Relaxed structures: GaSb/In0.0625Al0.4375Ga0.5As0.5Sb0.5 on In0.0625Al0.4375Ga0.5As0.5Sb0.5(001)

Each layer is strained to the substrate's lattice, and an alloy is one quasirandom cell.

Bulk GaSb, strained in its (001) plane (GaSb), relaxed in r2SCAN+rVV10:
{"group": "I-4m2", "cell": {"a": 4.187, "c": 6.272}, "sites": [["Ga", "2d", 0, 0.5, 0.75], ["Sb", "2b", 0, 0, 0.5]]}

Bulk In0.0625Al0.4375Ga0.5As0.5Sb0.5, strained in its (001) plane (7 Al, 8 As, 8 Ga, 1 In and 8 Sb atoms), relaxed in r2SCAN+rVV10:
32
Lattice="8.375 0 0 0 8.375 0 0 0 11.8379" pbc="T T T"
Al 0.004 4.058 0.608
In 0.099 0.103 0.734
Al 4.194 4.19 0.748
Ga 4.08 0 0.852
Sb 6.331 4.146 2.284
Sb 2.052 4.158 2.274
As 2.143 0.04 2.36
Sb 6.229 0.026 2.353
Al 1.994 6.387 3.727
Al 2.103 2.001 3.839
Ga 6.397 6.265 3.832
Al 6.273 2.1 3.961
As 0.038 2.065 5.243
As 0.044 6.318 5.245
Sb 4.172 6.286 5.244
As 4.151 2.067 5.261
Al 0.106 4.188 6.564
Ga 0.013 0.009 6.669
Ga 4.188 0.087 6.744
Ga 4.075 4.08 6.667
As 2.073 0.026 8.079
As 6.309 0.046 8.077
As 2.065 4.158 8.065
Sb 6.285 4.168 8.071
Ga 2.1 6.279 9.39
Al 2.008 2.096 9.473
Ga 6.254 6.4 9.479
Ga 6.359 2.005 9.583
As 0.034 2.136 10.934
Sb 0.017 6.234 10.956
Sb 4.148 6.326 11.04
Sb 4.16 2.052 11.052

A superlattice of the two layers (12 Al, 12 As, 34 Ga, 2 In and 36 Sb atoms), relaxed in r2SCAN:
96
Lattice="8.375 0 0 0 8.375 0 0 0 36.5822" pbc="T T T"
Ga 0.028 4.178 0.737
Ga 0.007 0.002 0.764
Ga 4.196 0.077 0.832
Ga 4.169 4.096 0.843
Sb 6.31 4.166 2.334
Sb 2.085 0.011 2.364
Sb 6.305 0.016 2.362
Sb 2.072 4.169 2.379
Ga 2.074 2.087 3.947
Ga 6.315 2.099 3.934
Ga 2.095 6.283 3.915
Ga 6.286 6.272 3.893
Sb 0.003 2.092 5.525
Sb 4.197 2.094 5.477
Sb 4.196 6.277 5.473
Sb 8.372 6.279 5.476
Ga 4.192 4.186 7.048
Ga 4.194 8.372 7.044
Ga 0.003 4.199 7.061
Ga 0 8.36 7.058
Sb 2.098 4.19 8.619
Sb 6.283 4.19 8.62
Sb 2.097 8.371 8.617
Sb 6.284 8.371 8.618
Ga 2.09 2.094 10.184
Ga 6.285 2.091 10.181
Ga 2.09 6.28 10.187
Ga 6.287 6.283 10.184
Sb 4.19 2.089 11.742
Sb 4.191 6.288 11.735
Sb 8.372 2.099 11.761
Sb 8.372 6.277 11.764
Ga -0.001 0.002 13.327
Ga 4.198 4.195 13.287
Ga 8.359 4.187 13.346
Ga 4.185 8.37 13.308
Sb 2.122 4.194 14.859
Sb 6.245 4.193 14.906
Sb 2.102 8.371 14.883
Sb 6.269 8.371 14.883
Ga 2.138 2.105 16.423
Ga 2.113 6.272 16.443
Ga 6.232 2.079 16.457
Ga 6.25 6.298 16.475
Sb 0.011 2.158 17.916
Sb 0.008 6.227 17.976
Sb 4.168 2.071 18.082
Sb 4.164 6.308 18.075
Al 0.002 4.161 19.582
Al 4.185 4.195 19.639
In 0.083 0.037 19.659
Ga 4.101 8.371 19.71
As 2.163 0.03 21.238
Sb 2.072 4.174 21.199
Sb 6.305 4.165 21.204
Sb 6.214 0.021 21.265
Al 2.015 6.4 22.642
Al 2.105 1.992 22.725
Ga 6.376 6.273 22.757
Al 6.272 2.102 22.858
As 0.04 2.065 24.131
As 0.046 6.322 24.137
As 4.148 2.063 24.157
Sb 4.168 6.291 24.176
Al 0.106 4.188 25.454
Ga 0.013 0.012 25.561
Ga 4.07 4.071 25.57
Ga 4.185 0.094 25.655
As 2.067 0.029 26.977
As 6.312 0.049 26.973
As 2.058 4.156 26.961
Sb 6.287 4.164 26.966
Ga 2.096 6.279 28.283
Al 2.004 2.096 28.366
Ga 6.256 6.401 28.371
Ga 6.361 2.001 28.48
As 0.037 2.129 29.827
Sb 4.155 2.048 29.939
Sb 0.018 6.235 29.85
Sb 4.145 6.328 29.928
Al 0.003 4.052 31.323
In 0.109 0.103 31.472
Al 4.192 4.189 31.462
Ga 4.063 8.374 31.582
Sb 6.331 4.141 32.987
Sb 2.05 4.153 32.981
As 2.142 0.038 33.119
Sb 6.223 0.028 33.066
Ga 6.398 6.26 34.526
Al 1.99 6.357 34.456
Al 2.11 2.027 34.575
Al 6.27 2.102 34.665
Sb 4.185 6.266 35.945
As 0.024 2.074 35.952
As 4.169 2.093 35.988
As 0.026 6.294 35.953
